Relaxed structures from a DFT study of the reaction O-H* + AlEt3 → O-AlEt2* + C2H6 (first ligand exchange) on hydroxylated monoclinic HfO2(-111), with 2.3 terminal OH and 2.3 bridging OH per nm²

They can include metastable forms and reference structures, such as a clean host or a free molecule. Learned potentials proposed many of the starting structures, and made any amorphous part.

A slab (AlC6H27Hf36O78), relaxed in r2SCAN+rVV10 with the first 45 atoms held:
148
Lattice="11.8704 0 0 -4.9449 11.0328 0 0 0 30" pbc="T T F"
H 5.751 0.775 6.004
H 0.148 4.439 6
H 6.411 8.122 6.001
O 6.536 0.742 6.556
O 0.933 4.409 6.553
O 7.196 8.091 6.554
H 7.313 2.317 6.789
H 1.708 5.995 6.787
H -3.897 9.674 6.787
O 7.827 3.063 7.194
O 2.221 6.74 7.193
O -3.384 10.418 7.194
O 10.59 0.437 7.717
O 4.985 4.115 7.717
O -0.62 7.793 7.717
O 4.18 0.523 7.891
O -1.425 4.201 7.891
O 4.84 7.878 7.891
O 1.743 1.992 8.309
Hf 9.5 2.307 8.263
O 8.008 5.67 8.308
Hf 3.895 5.984 8.263
O 2.403 9.348 8.307
Hf -1.71 9.662 8.263
Hf 6.26 0.164 8.485
O 8.253 0.694 8.528
Hf 3.756 2.563 8.468
Hf 0.655 3.841 8.484
O 2.648 4.372 8.528
Hf -1.849 6.241 8.467
Hf 6.92 7.519 8.484
O -2.957 8.05 8.527
Hf 4.416 9.918 8.467
Hf 0.508 0.409 8.787
Hf 6.774 4.087 8.787
Hf 1.168 7.764 8.787
O 5.817 2.115 9.188
O 0.213 5.793 9.187
O 6.478 9.47 9.187
O -0.555 2.245 9.378
O 5.71 5.923 9.378
O 0.105 9.6 9.378
O 8.502 3.201 9.729
O 2.897 6.879 9.728
O -2.708 10.556 9.728
O 3.702 2.775 10.441
O -1.902 6.448 10.432
O 4.359 10.124 10.432
O 6.611 0.161 10.792
O 1.015 3.824 10.797
O 7.275 7.504 10.781
O 0.203 0.302 10.939
O 6.472 3.974 10.945
O 0.864 7.655 10.94
Hf 5.477 1.987 11.31
Hf -0.107 5.655 11.296
Hf 6.155 9.33 11.292
Hf 5.999 5.957 11.544
O 4.219 0.414 11.605
Hf -0.268 2.281 11.551
O -1.381 4.092 11.6
O 4.883 7.769 11.6
Hf 0.39 9.639 11.552
O 9.619 1.682 11.677
Hf 8.518 3.501 11.746
O 4.027 5.354 11.692
Hf 2.907 7.17 11.749
O -1.58 9.039 11.683
Hf -2.702 10.85 11.755
Hf 8.362 0.114 11.976
Hf 2.767 3.788 12.011
Hf -2.846 7.478 11.979
O 8.043 5.476 12.343
O 2.426 9.153 12.341
O 1.762 1.792 12.363
O 7.232 1.952 12.531
O 1.637 5.627 12.509
O -3.977 9.306 12.496
O -1.055 6.68 12.842
O 5.206 10.355 12.842
O 4.541 2.966 12.892
O -0.298 2.54 13.583
O 6.007 6.255 13.563
O 0.393 9.938 13.587
O 8.832 3.529 13.907
O 3.204 7.221 13.908
O -2.404 10.862 13.92
O 2.42 3.658 14.105
O -3.173 7.348 14.074
O 3.082 11.018 14.079
Hf 1.459 1.677 14.507
Hf 7.748 5.375 14.49
Hf 2.139 9.033 14.49
Hf 7.593 1.945 14.731
O -0.011 5.069 14.744
O 6.262 8.754 14.746
Hf 1.987 5.61 14.802
Hf -1.107 6.893 14.805
Hf -3.614 9.281 14.811
Hf 5.16 10.564 14.803
O 5.618 1.408 14.901
Hf 4.479 3.227 14.894
O 6.525 3.784 14.888
O 0.237 0.094 15.004
Hf 5.008 7.156 15.027
O 0.905 7.449 14.975
Hf -1.256 3.481 15.062
Hf -0.611 10.822 15.078
O 9.633 1.56 15.413
O 4.058 5.28 15.361
O -1.535 8.918 15.404
O 3.233 1.632 15.539
O -2.341 5.354 15.56
O 3.925 9.029 15.567
O 0.415 2.708 16.103
O 6.682 6.374 16.091
O 1.102 9.997 16.089
H 0.934 3.458 16.503
H 7.197 7.11 16.512
H 1.603 10.636 16.622
O 1.709 4.992 16.718
O -3.896 8.691 16.732
O 7.436 1.456 16.82
H 5.638 3.978 16.94
H 8.362 1.385 17.092
H 4.257 2.832 17.228
H 2.477 4.934 17.294
H -3.123 8.679 17.303
H -0.812 10.639 17.516
C 5.121 3.355 17.678
H 9.338 3.192 17.779
H 8.179 4.497 18.019
Al 6.429 1.98 18.334
H 3.445 0.952 18.431
H 4.037 5.154 18.379
C 4.08 0.067 18.52
C 8.775 3.747 18.549
C 4.592 4.291 18.771
H 1.144 10.504 19.042
C 5.478 0.383 19.062
H 9.529 4.287 19.131
H -1.41 10.361 19.118
C 7.903 2.8 19.39
H 5.417 4.709 19.353
H 3.937 3.767 19.472
H 8.541 2.043 19.864
H 5.37 0.605 20.134
H 7.483 3.368 20.23

A slab (AlC6H27Hf36O78), relaxed in r2SCAN+rVV10 with the first 45 atoms held:
148
Lattice="11.8704 0 0 -4.9449 11.0328 0 0 0 30" pbc="T T F"
H 5.751 0.775 6.004
H 0.148 4.439 6
H 6.411 8.122 6.001
O 6.536 0.742 6.556
O 0.933 4.409 6.553
O 7.196 8.091 6.554
H 7.313 2.317 6.789
H 1.708 5.995 6.787
H -3.897 9.674 6.787
O 7.827 3.063 7.194
O 2.221 6.74 7.193
O -3.384 10.418 7.194
O 10.59 0.437 7.717
O 4.985 4.115 7.717
O -0.62 7.793 7.717
O 4.18 0.523 7.891
O -1.425 4.201 7.891
O 4.84 7.878 7.891
O 1.743 1.992 8.309
Hf 9.5 2.307 8.263
O 8.008 5.67 8.308
Hf 3.895 5.984 8.263
O 2.403 9.348 8.307
Hf -1.71 9.662 8.263
Hf 6.26 0.164 8.485
O 8.253 0.694 8.528
Hf 3.756 2.563 8.468
Hf 0.655 3.841 8.484
O 2.648 4.372 8.528
Hf -1.849 6.241 8.467
Hf 6.92 7.519 8.484
O -2.957 8.05 8.527
Hf 4.416 9.918 8.467
Hf 0.508 0.409 8.787
Hf 6.774 4.087 8.787
Hf 1.168 7.764 8.787
O 5.817 2.115 9.188
O 0.213 5.793 9.187
O 6.478 9.47 9.187
O -0.555 2.245 9.378
O 5.71 5.923 9.378
O 0.105 9.6 9.378
O 8.502 3.201 9.729
O 2.897 6.879 9.728
O -2.708 10.556 9.728
O 3.703 2.776 10.44
O -1.902 6.449 10.431
O 4.36 10.127 10.433
O 6.612 0.16 10.793
O 1.015 3.823 10.796
O 7.275 7.505 10.78
O 0.202 0.3 10.938
O 6.471 3.973 10.945
O 0.865 7.657 10.941
Hf 5.479 1.986 11.31
Hf -0.108 5.655 11.295
Hf 6.153 9.331 11.292
Hf -0.267 2.279 11.545
Hf 5.999 5.957 11.543
O 4.219 0.413 11.602
O -1.381 4.091 11.601
O 4.882 7.77 11.597
Hf 0.391 9.641 11.555
O 9.619 1.682 11.676
Hf 8.516 3.499 11.747
O 4.028 5.354 11.695
Hf 2.907 7.172 11.748
O -1.579 9.038 11.687
Hf -2.7 10.848 11.755
Hf 8.361 0.116 11.981
Hf 2.768 3.788 12.008
Hf -2.847 7.477 11.978
O 8.043 5.476 12.342
O 2.427 9.156 12.344
O 1.765 1.79 12.359
O 7.231 1.95 12.533
O 1.638 5.628 12.506
O -3.977 9.305 12.498
O -1.058 6.677 12.841
O 5.204 10.355 12.847
O 4.539 2.96 12.891
O -0.296 2.534 13.575
O 6.009 6.263 13.561
O 0.397 9.95 13.593
O 8.83 3.528 13.905
O 3.205 7.225 13.906
O -2.401 10.861 13.922
O 2.418 3.66 14.101
O -3.175 7.342 14.076
O 3.085 11.024 14.089
Hf 1.461 1.675 14.502
Hf 7.748 5.376 14.488
Hf 2.142 9.035 14.49
Hf 7.595 1.949 14.748
O -0.01 5.068 14.737
O 6.262 8.757 14.75
Hf 1.988 5.612 14.796
Hf -1.109 6.889 14.804
Hf -3.613 9.28 14.809
Hf 5.16 10.566 14.809
O 5.622 1.411 14.927
Hf 4.478 3.231 14.891
O 6.519 3.79 14.872
O 0.239 0.095 15.003
Hf -1.251 3.478 15.044
Hf 5.01 7.158 15.027
O 0.903 7.448 14.964
Hf -0.611 10.826 15.087
O 9.636 1.567 15.42
O 4.057 5.282 15.353
O -1.535 8.91 15.392
O 3.233 1.636 15.532
O -2.342 5.341 15.569
O 3.925 9.026 15.572
O 0.417 2.711 16.097
O 6.68 6.374 16.091
O 1.101 9.983 16.088
H 0.936 3.462 16.494
H 7.197 7.107 16.514
O 1.71 5.003 16.713
O -3.891 8.693 16.731
H 1.555 10.546 16.729
O 7.443 1.608 16.855
H 5.616 3.934 16.918
H 8.352 1.522 17.173
H 4.159 2.897 17.244
H 2.476 4.952 17.294
H -3.117 8.68 17.302
H -0.891 10.379 17.415
C 5.054 3.377 17.68
H 3.361 0.848 18.081
Al 6.315 1.96 18.329
H 4.121 5.292 18.268
C -0.986 11 18.324
H 9.53 1.864 18.72
C 4.591 4.405 18.718
C 5.335 0.31 18.907
H -1.594 10.37 18.983
H 1.001 10.432 18.953
H 5.437 4.778 19.299
H 3.88 3.974 19.426
H 7.909 3.643 19.46
C 7.665 2.587 19.643
C 8.967 1.772 19.66
H 8.781 0.704 19.812
H 5.18 0.563 19.968
H 9.664 2.085 20.444
H 7.228 2.572 20.649

A slab (AlC6H27Hf36O78), relaxed in r2SCAN+rVV10 with the first 45 atoms held:
148
Lattice="11.8704 0 0 -4.9449 11.0328 0 0 0 30" pbc="T T F"
H 5.751 0.775 6.004
H 0.148 4.439 6
H 6.411 8.122 6.001
O 6.536 0.742 6.556
O 0.933 4.409 6.553
O 7.196 8.091 6.554
H 7.313 2.317 6.789
H 1.708 5.995 6.787
H -3.897 9.674 6.787
O 7.827 3.063 7.194
O 2.221 6.74 7.193
O -3.384 10.418 7.194
O 10.59 0.437 7.717
O 4.985 4.115 7.717
O -0.62 7.793 7.717
O 4.18 0.523 7.891
O -1.425 4.201 7.891
O 4.84 7.878 7.891
O 1.743 1.992 8.309
Hf 9.5 2.307 8.263
O 8.008 5.67 8.308
Hf 3.895 5.984 8.263
O 2.403 9.348 8.307
Hf -1.71 9.662 8.263
Hf 6.26 0.164 8.485
O 8.253 0.694 8.528
Hf 3.756 2.563 8.468
Hf 0.655 3.841 8.484
O 2.648 4.372 8.528
Hf -1.849 6.241 8.467
Hf 6.92 7.519 8.484
O -2.957 8.05 8.527
Hf 4.416 9.918 8.467
Hf 0.508 0.409 8.787
Hf 6.774 4.087 8.787
Hf 1.168 7.764 8.787
O 5.817 2.115 9.188
O 0.213 5.793 9.187
O 6.478 9.47 9.187
O -0.555 2.245 9.378
O 5.71 5.923 9.378
O 0.105 9.6 9.378
O 8.502 3.201 9.729
O 2.897 6.879 9.728
O -2.708 10.556 9.728
O 3.702 2.775 10.441
O -1.903 6.447 10.432
O 4.362 10.128 10.432
O 6.611 0.164 10.793
O 1.014 3.822 10.796
O 7.276 7.504 10.781
O 0.203 0.3 10.938
O 6.472 3.973 10.945
O 0.864 7.655 10.941
Hf 5.478 1.986 11.311
Hf -0.109 5.655 11.296
Hf 6.154 9.331 11.294
Hf -0.268 2.278 11.546
Hf 6 5.957 11.543
O 4.218 0.414 11.604
O -1.38 4.091 11.604
O 4.883 7.77 11.597
Hf 0.389 9.642 11.555
O 9.618 1.682 11.672
Hf 8.516 3.5 11.748
O 4.028 5.354 11.689
Hf 2.908 7.17 11.745
O -1.581 9.036 11.682
Hf -2.699 10.847 11.757
Hf 8.362 0.117 11.977
Hf 2.767 3.788 12.008
Hf -2.847 7.476 11.981
O 8.044 5.475 12.345
O 2.43 9.157 12.33
O 1.763 1.789 12.362
O 7.231 1.952 12.537
O 1.637 5.626 12.504
O -3.976 9.304 12.5
O -1.057 6.677 12.844
O 5.206 10.357 12.847
O 4.54 2.968 12.889
O -0.305 2.523 13.58
O 6.011 6.259 13.561
O 0.389 9.935 13.589
O 8.827 3.526 13.906
O 3.206 7.22 13.898
O -2.399 10.858 13.928
O 2.414 3.657 14.1
O -3.171 7.345 14.08
O 3.086 11.023 14.083
Hf 1.462 1.672 14.504
Hf 7.746 5.374 14.493
Hf 2.144 9.028 14.469
Hf 7.592 1.945 14.75
O -0.014 5.064 14.742
O 6.263 8.759 14.745
Hf 1.987 5.611 14.794
Hf -1.108 6.89 14.808
Hf -3.613 9.281 14.813
Hf 5.158 10.566 14.81
O 5.615 1.407 14.899
Hf 4.475 3.227 14.888
O 6.523 3.784 14.899
O 0.235 0.096 15.008
Hf -1.256 3.475 15.047
Hf 5.009 7.159 15.023
O 0.904 7.443 14.957
Hf -0.604 10.82 15.104
O 4.056 5.284 15.341
O 9.607 1.572 15.447
O -1.535 8.913 15.416
O 3.232 1.639 15.531
O -2.345 5.341 15.572
O 3.927 9.024 15.561
O 0.414 2.71 16.1
O 6.678 6.377 16.09
O 1.13 9.968 16.055
H 0.934 3.458 16.498
H 7.194 7.114 16.512
H 1.61 10.593 16.617
O 1.718 5.01 16.715
O 7.972 8.687 16.734
O 7.331 1.499 16.856
H 5.556 3.983 16.95
H 4.023 3.06 17.226
H 8.2 1.422 17.271
H 2.49 4.958 17.287
H -3.12 8.668 17.297
H -0.922 11.007 17.405
C 4.983 3.386 17.67
Al 5.994 1.737 18.176
C 4.648 0.235 18.29
H 0.749 9.352 18.422
H 4.141 5.257 18.495
C 4.637 4.335 18.826
H 3.888 0.765 18.892
H 9.093 1.23 19.046
C 0.078 9.973 19.017
H -0.79 9.358 19.273
H 5.54 4.647 19.354
H 3.148 10.899 19.534
H 3.984 3.858 19.561
C 8.35 0.901 19.785
C 7.116 1.817 19.811
H 7.442 2.846 20.01
H 0.593 10.203 19.953
H 8.885 0.871 20.739
H 6.498 1.552 20.679

A slab (AlC6H27Hf36O78), relaxed in r2SCAN+rVV10 with the first 45 atoms held:
148
Lattice="11.8704 0 0 -4.9449 11.0328 0 0 0 30" pbc="T T F"
H 5.751 0.775 6.004
H 0.148 4.439 6
H 6.411 8.122 6.001
O 6.536 0.742 6.556
O 0.933 4.409 6.553
O 7.196 8.091 6.554
H 7.313 2.317 6.789
H 1.708 5.995 6.787
H -3.897 9.674 6.787
O 7.827 3.063 7.194
O 2.221 6.74 7.193
O -3.384 10.418 7.194
O 10.59 0.437 7.717
O 4.985 4.115 7.717
O -0.62 7.793 7.717
O 4.18 0.523 7.891
O -1.425 4.201 7.891
O 4.84 7.878 7.891
O 1.743 1.992 8.309
Hf 9.5 2.307 8.263
O 8.008 5.67 8.308
Hf 3.895 5.984 8.263
O 2.403 9.348 8.307
Hf -1.71 9.662 8.263
Hf 6.26 0.164 8.485
O 8.253 0.694 8.528
Hf 3.756 2.563 8.468
Hf 0.655 3.841 8.484
O 2.648 4.372 8.528
Hf -1.849 6.241 8.467
Hf 6.92 7.519 8.484
O -2.957 8.05 8.527
Hf 4.416 9.918 8.467
Hf 0.508 0.409 8.787
Hf 6.774 4.087 8.787
Hf 1.168 7.764 8.787
O 5.817 2.116 9.188
O 0.213 5.793 9.187
O 6.478 9.47 9.187
O -0.556 2.245 9.378
O 5.71 5.923 9.378
O 0.104 9.6 9.378
O 8.502 3.201 9.728
O 2.897 6.879 9.728
O -2.708 10.556 9.728
O 3.697 2.768 10.43
O -1.907 6.451 10.44
O 4.367 10.121 10.436
O 6.612 0.144 10.788
O 1.004 3.831 10.784
O 7.284 7.514 10.8
O 0.209 0.292 10.944
O 6.469 3.977 10.935
O 0.86 7.659 10.944
Hf 5.491 1.977 11.291
Hf -0.12 5.661 11.307
Hf 6.154 9.331 11.294
Hf -0.267 2.279 11.541
Hf 5.998 5.958 11.54
O 4.22 0.415 11.599
O -1.384 4.086 11.611
O 4.886 7.771 11.603
Hf 0.386 9.637 11.576
O 9.63 1.668 11.674
Hf 8.511 3.481 11.749
O 4.023 5.366 11.675
Hf 2.902 7.177 11.749
O -1.593 9.036 11.697
Hf -2.689 10.86 11.749
Hf 8.359 0.114 11.983
Hf 2.754 3.808 11.973
Hf -2.833 7.455 12.008
O 1.77 1.803 12.342
O 8.033 5.459 12.349
O 2.43 9.154 12.349
O 7.23 1.941 12.496
O 1.628 5.639 12.496
O -3.971 9.308 12.549
O 4.55 3.009 12.834
O -1.069 6.658 12.88
O 5.221 10.333 12.86
O -0.28 2.538 13.571
O 5.994 6.245 13.57
O 0.377 9.922 13.601
O 8.802 3.485 13.901
O 3.211 7.201 13.911
O -2.388 10.922 13.927
O 2.421 3.689 14.057
O -3.206 7.309 14.115
O 3.1 11.022 14.076
Hf 1.474 1.707 14.498
Hf 7.738 5.327 14.484
Hf 2.121 9.042 14.495
Hf -3.581 9.301 14.728
O 5.592 1.4 14.767
Hf 7.589 1.914 14.809
Hf 4.496 3.24 14.792
O -0.008 5.062 14.779
Hf 1.98 5.611 14.806
Hf 5.161 10.57 14.817
Hf -1.119 6.872 14.88
O 6.292 8.758 14.88
O 0.264 0.095 15.01
Hf -1.263 3.453 15.042
O 6.51 3.766 14.984
Hf 5.001 7.145 15.032
O 0.903 7.451 14.968
Hf -0.609 10.866 15.127
O -1.576 8.912 15.3
O 9.674 1.556 15.42
O 4.069 5.264 15.406
O 3.262 1.746 15.529
O 9.499 5.266 15.543
O 3.929 9.018 15.556
O 0.424 2.708 16.1
O 6.677 6.328 16.108
O 1.153 10.06 16.073
H 0.938 3.457 16.503
H 7.246 6.988 16.537
H 1.655 10.798 16.508
O 7.319 1.343 16.742
O 1.727 5.001 16.728
O -3.737 8.8 16.826
H -2.195 10.988 16.916
H -1.777 6.588 17.216
H -0.335 7.668 17.209
H 7.283 9.04 17.213
H 8.104 1.326 17.295
H 2.516 4.959 17.275
H -0.546 10.383 17.403
C -1.184 7.305 17.81
C -1.56 10.645 17.751
Al -2.394 8.86 18.161
H 3.876 1.676 18.342
H 0.002 5.689 18.721
C 3.471 0.75 18.764
C -0.634 6.529 19.015
H 6.336 9.025 18.962
H 2.485 0.981 19.173
H -4.73 10.579 19.205
H 4.109 0.469 19.605
H -1.445 6.14 19.634
C 7.016 9.576 19.63
H -0.033 7.181 19.655
C -3.512 8.847 19.802
H 8.168 7.828 20.163
H -2.954 9.331 20.614
H 6.461 9.698 20.565

A slab (AlC4H21Hf36O78), relaxed in r2SCAN+rVV10 with the first 45 atoms held:
140
Lattice="11.8704 0 0 -4.9449 11.0328 0 0 0 30" pbc="T T F"
H 5.751 0.775 6.004
H 0.148 4.439 6
H 6.411 8.122 6.001
O 6.536 0.742 6.556
O 0.933 4.409 6.553
O 7.196 8.091 6.554
H 7.313 2.317 6.789
H 1.708 5.995 6.787
H -3.897 9.674 6.787
O 7.827 3.063 7.194
O 2.221 6.74 7.193
O -3.384 10.418 7.194
O 10.59 0.437 7.717
O 4.985 4.115 7.717
O -0.62 7.793 7.717
O 4.18 0.523 7.891
O -1.425 4.201 7.891
O 4.84 7.878 7.891
O 1.743 1.992 8.309
Hf 9.5 2.307 8.263
O 8.008 5.67 8.308
Hf 3.895 5.984 8.263
O 2.403 9.348 8.307
Hf -1.71 9.662 8.263
Hf 6.26 0.164 8.485
O 8.253 0.694 8.528
Hf 3.756 2.563 8.468
Hf 0.655 3.841 8.484
O 2.648 4.372 8.528
Hf -1.849 6.241 8.467
Hf 6.92 7.519 8.484
O -2.957 8.05 8.527
Hf 4.416 9.918 8.467
Hf 0.508 0.409 8.787
Hf 6.774 4.087 8.787
Hf 1.168 7.764 8.787
O 5.817 2.115 9.188
O 0.213 5.793 9.187
O 6.478 9.47 9.187
O -0.555 2.245 9.378
O 5.71 5.923 9.378
O 0.105 9.6 9.378
O 8.502 3.201 9.729
O 2.897 6.879 9.728
O -2.708 10.556 9.728
O 3.703 2.772 10.437
O -1.907 6.446 10.433
O 4.359 10.118 10.434
O 6.615 0.161 10.791
O 1.009 3.822 10.791
O 7.274 7.501 10.784
O 0.203 0.298 10.938
O 6.473 3.973 10.942
O 0.863 7.656 10.939
Hf 5.485 1.98 11.298
Hf -0.112 5.657 11.295
Hf 6.155 9.329 11.294
Hf -0.27 2.275 11.543
Hf 5.997 5.955 11.549
O 4.22 0.415 11.6
O -1.383 4.091 11.608
O 4.886 7.767 11.618
Hf 0.392 9.638 11.556
O 9.615 1.682 11.674
Hf 8.515 3.502 11.747
O 4.023 5.356 11.681
O -1.581 9.035 11.683
Hf 2.905 7.176 11.755
Hf -2.695 10.846 11.758
Hf 8.362 0.109 11.982
Hf 2.758 3.797 11.991
Hf -2.85 7.473 11.985
O 2.426 9.154 12.348
O 1.767 1.79 12.355
O 8.036 5.474 12.355
O 7.229 1.953 12.537
O 1.632 5.631 12.497
O -3.974 9.302 12.5
O -1.06 6.678 12.845
O 5.213 10.36 12.842
O 4.555 2.989 12.867
O -0.297 2.527 13.573
O 5.986 6.209 13.58
O 0.381 9.94 13.581
O 8.81 3.527 13.911
O 3.203 7.195 13.921
O -2.401 10.862 13.931
O 2.418 3.669 14.075
O -3.18 7.336 14.084
O 3.1 11.023 14.081
Hf 1.465 1.672 14.496
Hf 7.736 5.367 14.514
Hf 2.115 9.044 14.521
Hf 7.598 1.942 14.746
O -0.012 5.062 14.735
O 6.257 8.744 14.729
Hf 4.485 3.22 14.835
Hf 1.986 5.603 14.802
Hf -1.111 6.885 14.81
Hf -3.615 9.281 14.807
Hf 5.159 10.555 14.804
O 5.623 1.408 14.864
O 0.236 0.092 15.005
Hf -1.253 3.472 15.038
O 6.525 3.773 15.009
Hf 5.002 7.148 15.038
O 0.897 7.432 14.971
Hf -0.586 10.811 15.108
O 9.638 1.579 15.43
O 4.06 5.245 15.412
O -1.549 8.908 15.419
O 3.242 1.677 15.51
O -2.342 5.336 15.575
O 3.931 9.018 15.566
O 1.12 10.003 16.04
O 0.418 2.71 16.094
O 6.687 6.395 16.099
H 0.935 3.456 16.497
H 7.198 7.145 16.504
O 1.694 5.019 16.73
O 7.956 8.704 16.734
O 7.436 1.363 16.823
H 8.339 1.366 17.163
H 5.092 2.73 17.322
H 2.474 4.996 17.291
H -3.136 8.67 17.296
H 3.745 0.371 17.463
Al 1.498 10.987 17.475
H 2.171 8.029 17.936
C 4.652 0.684 18.012
C 4.618 2.21 18.17
H 3.61 2.614 18.294
H 3.656 10.027 18.444
C 2.605 10.008 18.767
C 2.158 8.543 18.903
H 4.47 0.225 18.994
H 5.21 2.522 19.033
H 1.131 8.468 19.275
H 2.787 7.966 19.588
H 2.601 10.484 19.755

A slab (AlC4H21Hf36O78), relaxed in r2SCAN+rVV10 with the first 45 atoms held:
140
Lattice="11.8704 0 0 -4.9449 11.0328 0 0 0 30" pbc="T T F"
H 5.751 0.775 6.004
H 0.148 4.439 6
H 6.411 8.122 6.001
O 6.536 0.742 6.556
O 0.933 4.409 6.553
O 7.196 8.091 6.554
H 7.313 2.317 6.789
H 1.708 5.995 6.787
H -3.897 9.674 6.787
O 7.827 3.063 7.194
O 2.221 6.74 7.193
O -3.384 10.418 7.194
O 10.59 0.437 7.717
O 4.985 4.115 7.717
O -0.62 7.793 7.717
O 4.18 0.523 7.891
O -1.425 4.201 7.891
O 4.84 7.878 7.891
O 1.743 1.992 8.309
Hf 9.5 2.307 8.263
O 8.008 5.67 8.308
Hf 3.895 5.984 8.263
O 2.403 9.348 8.307
Hf -1.71 9.662 8.263
Hf 6.26 0.164 8.485
O 8.253 0.694 8.528
Hf 3.756 2.563 8.468
Hf 0.655 3.841 8.484
O 2.648 4.372 8.528
Hf -1.849 6.241 8.467
Hf 6.92 7.519 8.484
O -2.957 8.05 8.527
Hf 4.416 9.918 8.467
Hf 0.508 0.409 8.787
Hf 6.774 4.087 8.787
Hf 1.168 7.764 8.787
O 5.817 2.115 9.188
O 0.213 5.793 9.187
O 6.478 9.47 9.187
O -0.555 2.245 9.378
O 5.71 5.923 9.378
O 0.105 9.6 9.378
O 8.502 3.201 9.729
O 2.897 6.879 9.728
O -2.708 10.556 9.728
O 3.703 2.771 10.437
O -1.907 6.446 10.433
O 4.359 10.119 10.434
O 6.615 0.16 10.792
O 1.009 3.823 10.79
O 7.273 7.502 10.784
O 0.203 0.298 10.939
O 6.473 3.974 10.942
O 0.863 7.656 10.94
Hf 5.485 1.98 11.298
Hf -0.112 5.657 11.295
Hf 6.155 9.329 11.294
Hf -0.27 2.275 11.543
Hf 5.996 5.955 11.548
O 4.221 0.415 11.601
O -1.383 4.091 11.606
O 4.886 7.768 11.618
Hf 0.392 9.638 11.557
O 9.616 1.682 11.676
Hf 8.515 3.503 11.746
O 4.023 5.356 11.681
O -1.581 9.035 11.684
Hf 2.904 7.176 11.756
Hf -2.695 10.846 11.758
Hf 8.363 0.108 11.983
Hf 2.758 3.797 11.99
Hf -2.85 7.474 11.985
O 1.768 1.79 12.355
O 8.035 5.476 12.354
O 2.424 9.154 12.35
O 7.23 1.954 12.535
O 1.631 5.63 12.497
O -3.974 9.302 12.501
O -1.061 6.677 12.845
O 5.214 10.359 12.845
O 4.555 2.989 12.866
O -0.293 2.532 13.571
O 5.987 6.211 13.578
O 0.38 9.938 13.584
O 8.81 3.532 13.908
O 3.201 7.193 13.919
O -2.4 10.862 13.932
O 2.419 3.669 14.076
O -3.18 7.338 14.084
O 3.099 11.022 14.082
Hf 1.465 1.673 14.497
Hf 7.736 5.368 14.513
Hf 2.113 9.043 14.523
Hf 7.599 1.944 14.74
O -0.011 5.064 14.739
O 6.257 8.746 14.734
Hf 4.487 3.218 14.835
Hf 1.986 5.602 14.801
Hf -1.112 6.886 14.81
Hf -3.615 9.282 14.808
Hf 5.158 10.556 14.808
O 5.622 1.409 14.861
O 0.236 0.093 15.003
Hf -1.254 3.473 15.037
O 6.525 3.774 15.006
Hf 5.002 7.146 15.036
O 0.896 7.433 14.973
Hf -0.585 10.812 15.109
O 9.64 1.583 15.418
O 4.061 5.246 15.413
O -1.548 8.909 15.421
O 3.243 1.676 15.512
O -2.343 5.337 15.576
O 3.927 9.013 15.564
O 0.415 2.709 16.094
O 6.686 6.395 16.099
O 1.122 10.006 16.052
H 0.934 3.456 16.495
H 7.196 7.146 16.503
O 1.7 5.013 16.729
O 7.956 8.705 16.736
O 7.444 1.367 16.811
H 8.349 1.367 17.15
H 5.117 2.736 17.307
H 2.489 4.973 17.277
H -3.134 8.67 17.295
H 3.769 0.381 17.465
Al 1.514 10.995 17.482
H 4.605 10.348 17.764
C 4.671 0.7 18.021
C 4.635 2.228 18.158
H 3.625 2.632 18.267
H 2.619 9.04 18.66
C 2.691 10.126 18.806
C 4.169 10.537 18.753
H 4.477 0.254 19.006
H 9.256 0.568 18.972
H 5.22 2.552 19.022
H 4.795 9.991 19.464
H 2.314 10.298 19.822
